Relaxed point defects in Li2CdGeO4 (Pmn21)

Each is one defect in a periodic cell, named by the atoms that it adds and removes. Nearby atoms may have rearranged, and its site needn't be the most stable one. Unless it was free, the lattice is the bulk crystal's, which may come from another functional.

Cd in place of one Li atom (Cd21Ge20Li39O80, charge +1), relaxed in r2SCAN:
160
Lattice="-13.3123 0 0 -6.6562 -5.4366 10.2587 -6.6562 10.8732 5.1294" pbc="T T T"
O -8.543 1.83 1.882
O -4.751 1.848 1.897
O -1.935 1.871 1.894
O -11.393 1.821 2.036
O -9.976 -0.779 2.113
O -3.314 -0.716 2.167
O -3.318 4.701 2.219
Cd -13.364 0.955 2.372
Ge -9.924 0.944 2.524
Cd -6.64 1.003 2.534
Li -11.617 3.713 2.506
Ge -3.339 1.024 2.575
Li -8.327 3.642 2.556
Li -4.983 3.647 2.568
Li -14.959 3.664 2.56
O -9.808 0.954 4.316
O -16.653 1.118 4.348
O -9.984 6.634 4.335
O -11.849 3.831 4.437
O -16.637 6.551 4.376
O -14.765 -1.906 4.467
O -8.032 -1.874 4.454
O -11.897 -1.822 4.462
O -5.217 -1.849 4.473
O -14.69 3.617 4.49
O -8.08 3.58 4.485
O -5.229 3.594 4.485
O -18.558 9.007 4.456
O -14.718 9.046 4.464
O -8.087 9.046 4.458
O -11.886 9.062 4.462
O -13.48 0.649 4.632
O -6.631 0.716 4.743
O -6.675 6.152 4.748
O -13.335 6.253 4.743
Cd -11.664 1.769 5.05
Cd -16.646 9.834 5.028
Cd -9.944 -1.184 5.142
Ge -13.357 -1.081 5.129
Cd -16.639 -0.997 5.096
Ge -6.635 -1.025 5.145
Li -15.017 1.805 5.099
Li -8.259 1.768 5.132
Li -4.993 1.787 5.112
Cd -16.632 4.428 5.097
Ge -6.653 4.41 5.149
Cd -9.89 4.588 5.122
Li -18.315 7.204 5.115
Li -14.989 7.258 5.118
Li -11.653 7.269 5.115
Li -8.311 7.252 5.111
Ge -6.655 9.833 5.13
Ge -13.306 9.873 5.141
Cd -9.985 9.884 5.081
Ge -13.332 4.532 5.163
O -13.32 -1.098 6.902
O -6.653 -1.113 6.921
O -6.668 4.304 6.923
O -13.282 4.352 6.923
O -19.973 9.7 6.904
O -13.301 9.762 6.915
O -11.406 -3.582 7.021
O -8.56 -3.587 7.035
O -18.062 1.844 7.034
O -15.214 1.847 7.029
O -8.575 7.248 7.036
O -18.064 7.25 7.041
O -15.216 7.263 7.04
O -11.398 7.272 7.043
O -15.221 -3.604 7.061
O -4.749 -3.593 7.066
O -8.598 1.819 7.05
O -11.439 1.81 7.219
O -16.631 -0.716 7.309
O -9.996 -0.75 7.316
O -16.626 4.7 7.313
O -9.993 4.701 7.324
Li -18.296 -1.781 7.694
Li -14.984 -1.795 7.684
Li -11.664 -1.791 7.693
Li -8.308 -1.79 7.693
Ge -16.642 1.029 7.704
Cd -6.656 1.014 7.652
Li -8.333 3.638 7.688
Li -18.3 3.655 7.669
Li -14.959 3.661 7.677
Li -11.646 3.68 7.743
Cd -19.976 6.428 7.655
Ge -16.636 6.442 7.712
Ge -9.992 6.443 7.735
Cd -13.306 6.484 7.698
Li -18.298 9.059 7.655
Li -14.961 9.069 7.656
Li -11.631 9.09 7.671
Li -8.34 9.055 7.665
Cd -13.392 0.959 7.776
Ge -9.961 0.967 7.789
O -16.644 -4.321 9.513
O -9.986 -4.305 9.471
O -16.623 1.136 9.477
O -9.995 6.53 9.507
O -16.632 6.564 9.488
O -18.533 -1.835 9.633
O -14.722 -1.822 9.609
O -11.893 -1.829 9.616
O -8.058 -1.834 9.608
O -9.958 1.062 9.55
O -21.388 3.587 9.609
O -18.542 3.611 9.592
O -14.712 3.608 9.604
O -11.88 3.593 9.648
O -13.308 -4.697 9.864
O -6.641 -4.715 9.921
O -19.957 0.738 9.863
O -13.309 0.725 9.946
O -19.979 6.16 9.87
O -13.292 6.165 9.891
Li -14.959 -3.644 10.218
Li -11.655 -3.65 10.232
Li -8.325 -3.643 10.225
Cd -16.624 -0.976 10.219
Li -18.299 1.803 10.222
Cd -16.631 4.429 10.214
Li -18.322 7.204 10.224
Li -14.945 7.195 10.243
Li -18.288 -3.637 10.291
Cd -9.975 -1.069 10.286
Ge -19.958 -0.998 10.28
Ge -13.307 -1.026 10.32
Li -21.615 1.783 10.266
Li -14.97 1.808 10.257
Li -11.633 1.778 10.273
Ge -19.966 4.417 10.268
Ge -13.302 4.427 10.299
Cd -9.971 4.418 10.262
Li -21.65 7.18 10.263
Li -11.641 7.222 10.268
O -19.965 4.319 12.042
O -19.96 -1.091 12.054
O -13.31 -1.13 12.089
O -18.055 1.858 12.142
O -13.314 4.344 12.073
O -21.879 1.841 12.182
O -11.401 1.828 12.189
O -15.208 1.865 12.161
O -16.614 -0.695 12.434
O -16.641 4.725 12.421
O -23.298 4.711 12.47
Cd -19.956 1.044 12.779
Cd -13.316 1.012 12.794
Ge -16.633 1.051 12.821
Li -11.649 3.643 12.797
Li -21.627 3.653 12.804
Li -18.295 3.664 12.796
Li -14.984 3.669 12.798
Cd -19.96 6.431 12.783
Ge -16.644 6.464 12.826
Cd -13.313 6.458 12.818
Ge -23.292 1.012 12.861
Ge -23.3 6.456 12.867

One interstitial Li atom (Cd20Ge20Li41O80, charge +1), relaxed in r2SCAN:
161
Lattice="-13.3123 0 0 -6.6562 -5.4366 10.2587 -6.6562 10.8732 5.1294" pbc="T T T"
O -15.231 1.84 1.92
O -11.412 1.829 1.902
O -8.556 1.829 1.902
O -4.738 1.84 1.92
O -9.984 -0.721 2.177
O -3.328 -0.724 2.21
Cd -13.324 1.011 2.535
Cd -6.645 1.011 2.535
Li -11.67 3.624 2.549
Li -8.299 3.624 2.549
Ge -9.984 1.02 2.574
Ge -3.328 1.018 2.613
Li -14.992 3.653 2.556
Li -4.976 3.653 2.556
O -9.984 1.131 4.348
O -16.64 6.565 4.342
O -11.917 -1.783 4.444
O -8.05 -1.784 4.444
O -16.64 1.12 4.389
O -9.984 6.496 4.395
O -18.557 9.069 4.447
O -14.723 9.068 4.446
O -14.749 -1.834 4.486
O -5.219 -1.834 4.487
O -14.753 3.622 4.494
O -11.91 3.604 4.479
O -8.058 3.604 4.478
O -5.215 3.622 4.494
O -11.882 9.028 4.462
O -8.086 9.028 4.462
O -13.298 6.173 4.713
O -6.669 6.173 4.713
O -13.346 0.753 4.763
O -6.622 0.753 4.762
Li -18.329 7.254 5.037
Li -14.952 7.254 5.037
Cd -16.64 -0.999 5.135
Ge -13.335 -0.994 5.143
Cd -9.984 -1.01 5.058
Ge -6.634 -0.993 5.143
Li -14.991 1.816 5.149
Li -11.661 1.786 5.097
Li -8.307 1.786 5.097
Li -4.977 1.816 5.149
Cd -9.984 4.344 5.143
Ge -13.323 4.439 5.149
Ge -6.646 4.439 5.149
Cd -16.64 4.472 5.136
Li -11.65 7.221 5.123
Li -8.318 7.221 5.123
Cd -16.64 9.864 5.093
Ge -13.299 9.868 5.133
Ge -6.669 9.868 5.134
Cd -9.984 9.83 5.151
O -13.31 -1.126 6.917
O -6.658 -1.125 6.917
O -13.333 4.357 6.926
O -6.637 4.357 6.926
O -18.092 7.357 6.939
O -15.188 7.357 6.939
O -19.999 9.774 6.908
O -13.282 9.774 6.908
O -15.22 -3.596 7.03
O -11.394 -3.63 7.009
O -8.574 -3.63 7.009
O -4.749 -3.596 7.03
O -11.398 1.863 7.019
O -8.57 1.863 7.019
O -11.399 7.277 7.044
O -8.57 7.277 7.044
O -18.062 1.868 7.104
O -15.219 1.868 7.104
O -9.984 -0.715 7.278
O -9.985 4.701 7.335
O -16.64 -0.696 7.366
O -16.641 4.832 7.378
Cd -13.288 0.993 7.611
Cd -6.681 0.993 7.613
Cd -19.955 6.483 7.643
Cd -13.326 6.483 7.644
Ge -16.64 6.617 7.607
Li -18.305 -1.789 7.678
Li -14.976 -1.789 7.678
Li -11.628 -1.806 7.657
Li -8.34 -1.806 7.657
Ge -9.984 1.025 7.686
Li -18.299 3.686 7.719
Li -14.983 3.686 7.72
Li -11.668 3.662 7.682
Li -8.301 3.662 7.681
Ge -9.984 6.449 7.72
Li -18.328 9.14 7.656
Li -14.952 9.14 7.656
Li -11.636 9.09 7.689
Li -8.333 9.09 7.689
Ge -16.64 1.043 7.766
O -16.64 6.874 9.375
O -9.984 -4.401 9.45
O -16.64 -4.326 9.469
O -9.984 1.123 9.462
O -9.984 6.533 9.494
O -11.869 -1.878 9.59
O -8.099 -1.877 9.59
O -18.556 -1.838 9.604
O -14.724 -1.838 9.604
O -16.639 1.158 9.559
O -21.339 3.596 9.603
O -11.945 3.596 9.604
O -18.447 3.603 9.704
O -14.838 3.602 9.708
O -20.035 0.686 9.834
O -13.244 0.686 9.833
O -19.916 6.159 9.847
O -13.366 6.158 9.848
O -13.29 -4.701 9.868
O -6.678 -4.7 9.868
Cd -16.643 4.853 10.037
Li -18.491 1.703 10.146
Li -14.789 1.701 10.142
Li -18.313 -3.662 10.231
Li -14.968 -3.663 10.231
Li -11.621 -3.675 10.243
Li -8.348 -3.675 10.243
Cd -16.64 -1.041 10.222
Cd -9.984 -0.995 10.21
Li -21.646 1.786 10.227
Li -11.635 1.786 10.227
Cd -9.986 4.398 10.191
Li -21.621 7.214 10.234
Li -11.66 7.214 10.235
Li -18.345 7.321 10.227
Li -14.937 7.321 10.227
Ge -20 -1.051 10.264
Ge -13.28 -1.052 10.263
Ge -19.93 4.427 10.289
Ge -13.353 4.427 10.29
Li -16.634 2.569 10.969
O -19.979 -1.111 12.04
O -13.302 -1.112 12.04
O -18.002 1.801 12.126
O -15.277 1.8 12.127
O -19.962 4.333 12.059
O -13.319 4.333 12.061
O -21.873 1.844 12.158
O -11.407 1.845 12.158
O -16.64 4.67 12.292
O -16.64 -0.794 12.445
O -9.984 -0.717 12.419
O -23.297 4.709 12.4
Ge -23.296 1.021 12.826
Cd -19.965 1.006 12.766
Cd -13.314 1.005 12.766
Li -21.64 3.664 12.787
Li -18.316 3.659 12.809
Li -14.964 3.658 12.81
Li -11.641 3.664 12.787
Ge -23.297 6.444 12.822
Ge -16.64 6.4 12.809
Cd -19.969 6.462 12.797
Cd -13.312 6.462 12.797
Ge -16.64 0.917 12.901

Li in place of one Cd atom (Cd19Ge20Li41O80, charge -1), relaxed in r2SCAN:
160
Lattice="-13.3123 0 0 -6.6562 -5.4366 10.2587 -6.6562 10.8732 5.1294" pbc="T T T"
O -15.217 1.842 1.908
O -11.397 1.839 1.912
O -8.572 1.84 1.911
O -4.752 1.842 1.909
O -9.984 -0.733 2.157
O -3.328 -0.715 2.176
Cd -13.303 1.026 2.534
Cd -6.666 1.026 2.534
Ge -9.984 1.005 2.586
Ge -3.328 1.025 2.578
Li -14.959 3.653 2.557
Li -11.59 3.669 2.612
Li -8.379 3.669 2.612
Li -5.01 3.653 2.557
O -16.64 1.135 4.352
O -9.984 1.069 4.356
O -16.64 6.546 4.354
O -9.984 6.466 4.385
O -14.727 -1.808 4.472
O -11.893 -1.84 4.475
O -8.075 -1.84 4.475
O -5.241 -1.808 4.472
O -14.693 3.619 4.478
O -5.275 3.619 4.479
O -11.765 3.695 4.537
O -8.203 3.695 4.536
O -18.547 9.033 4.465
O -14.734 9.033 4.464
O -11.897 9.028 4.471
O -8.072 9.028 4.47
O -13.285 0.746 4.743
O -6.683 0.746 4.743
O -13.326 6.179 4.756
O -6.642 6.179 4.756
Cd -16.64 -0.996 5.08
Ge -13.301 -0.995 5.145
Cd -9.984 -1.021 5.117
Ge -6.667 -0.994 5.145
Li -14.955 1.811 5.103
Li -5.014 1.81 5.103
Li -11.591 1.873 5.116
Li -8.377 1.873 5.115
Cd -16.64 4.406 5.073
Ge -13.237 4.427 5.142
Ge -6.732 4.427 5.142
Li -9.984 4.548 5.103
Li -18.305 7.217 5.113
Li -14.976 7.217 5.113
Li -11.628 7.184 5.097
Li -8.341 7.184 5.096
Cd -9.984 9.828 5.099
Cd -16.64 9.864 5.086
Ge -13.314 9.855 5.14
Ge -6.655 9.855 5.14
O -13.309 -1.11 6.918
O -6.66 -1.11 6.918
O -13.315 4.327 6.923
O -6.653 4.327 6.924
O -19.964 9.774 6.915
O -13.318 9.774 6.915
O -15.222 -3.606 7.009
O -11.405 -3.611 7.04
O -8.564 -3.611 7.039
O -4.746 -3.606 7.01
O -18.061 1.834 7.028
O -15.22 1.834 7.027
O -18.059 7.276 7.044
O -15.222 7.276 7.043
O -11.405 7.305 7.026
O -8.564 7.305 7.026
O -11.402 1.804 7.056
O -8.567 1.804 7.056
O -9.984 4.72 7.202
O -9.984 -0.757 7.328
O -16.641 -0.729 7.294
O -16.64 4.706 7.296
Li -11.6 3.667 7.594
Li -8.369 3.667 7.594
Cd -19.986 6.439 7.623
Cd -13.296 6.439 7.623
Ge -9.984 6.427 7.641
Li -18.304 -1.794 7.655
Li -14.977 -1.794 7.654
Li -11.654 -1.799 7.686
Li -8.315 -1.799 7.686
Ge -16.641 1.015 7.699
Cd -13.315 1.017 7.667
Ge -9.984 0.989 7.728
Cd -6.654 1.017 7.667
Li -18.307 3.651 7.658
Li -14.974 3.651 7.657
Ge -16.641 6.445 7.707
Li -18.301 9.086 7.675
Li -14.98 9.086 7.675
Li -11.649 9.096 7.672
Li -8.32 9.096 7.672
O -9.984 6.556 9.432
O -16.64 -4.333 9.455
O -9.984 -4.344 9.488
O -16.64 1.121 9.469
O -9.984 1.093 9.503
O -16.64 6.539 9.485
O -18.551 -1.849 9.579
O -14.729 -1.849 9.578
O -11.896 -1.844 9.617
O -8.072 -1.844 9.616
O -21.39 3.59 9.569
O -18.547 3.588 9.594
O -14.733 3.588 9.593
O -11.891 3.59 9.569
O -13.315 -4.716 9.852
O -6.653 -4.716 9.852
O -19.958 0.716 9.877
O -13.322 0.716 9.877
O -19.967 6.159 9.854
O -13.313 6.159 9.854
Li -18.3 -3.651 10.236
Li -14.981 -3.651 10.236
Li -11.654 -3.66 10.238
Li -8.315 -3.659 10.238
Cd -16.64 -1.004 10.202
Cd -9.984 -1.023 10.232
Li -21.626 1.781 10.236
Li -11.655 1.781 10.237
Ge -19.976 4.415 10.247
Cd -16.64 4.417 10.216
Ge -13.305 4.415 10.247
Cd -9.984 4.452 10.157
Li -21.634 7.231 10.2
Li -18.31 7.218 10.234
Li -14.971 7.218 10.233
Li -11.647 7.231 10.2
Ge -19.956 -1.025 10.282
Ge -13.325 -1.025 10.282
Li -18.298 1.78 10.259
Li -14.983 1.78 10.258
O -19.974 4.311 12.024
O -13.308 4.311 12.024
O -19.943 -1.131 12.053
O -13.339 -1.131 12.053
O -21.87 1.816 12.168
O -18.051 1.816 12.186
O -15.231 1.816 12.185
O -11.412 1.816 12.169
O -16.641 -0.736 12.37
O -9.985 -0.741 12.445
O -23.297 4.7 12.394
O -16.64 4.7 12.429
Ge -23.297 1.005 12.84
Cd -19.954 0.992 12.81
Cd -13.328 0.992 12.81
Li -21.638 3.635 12.788
Li -18.304 3.628 12.797
Li -14.977 3.627 12.796
Li -11.644 3.635 12.788
Ge -23.297 6.438 12.809
Cd -19.978 6.425 12.767
Ge -16.64 6.437 12.842
Cd -13.304 6.425 12.767
Ge -16.641 0.97 12.889
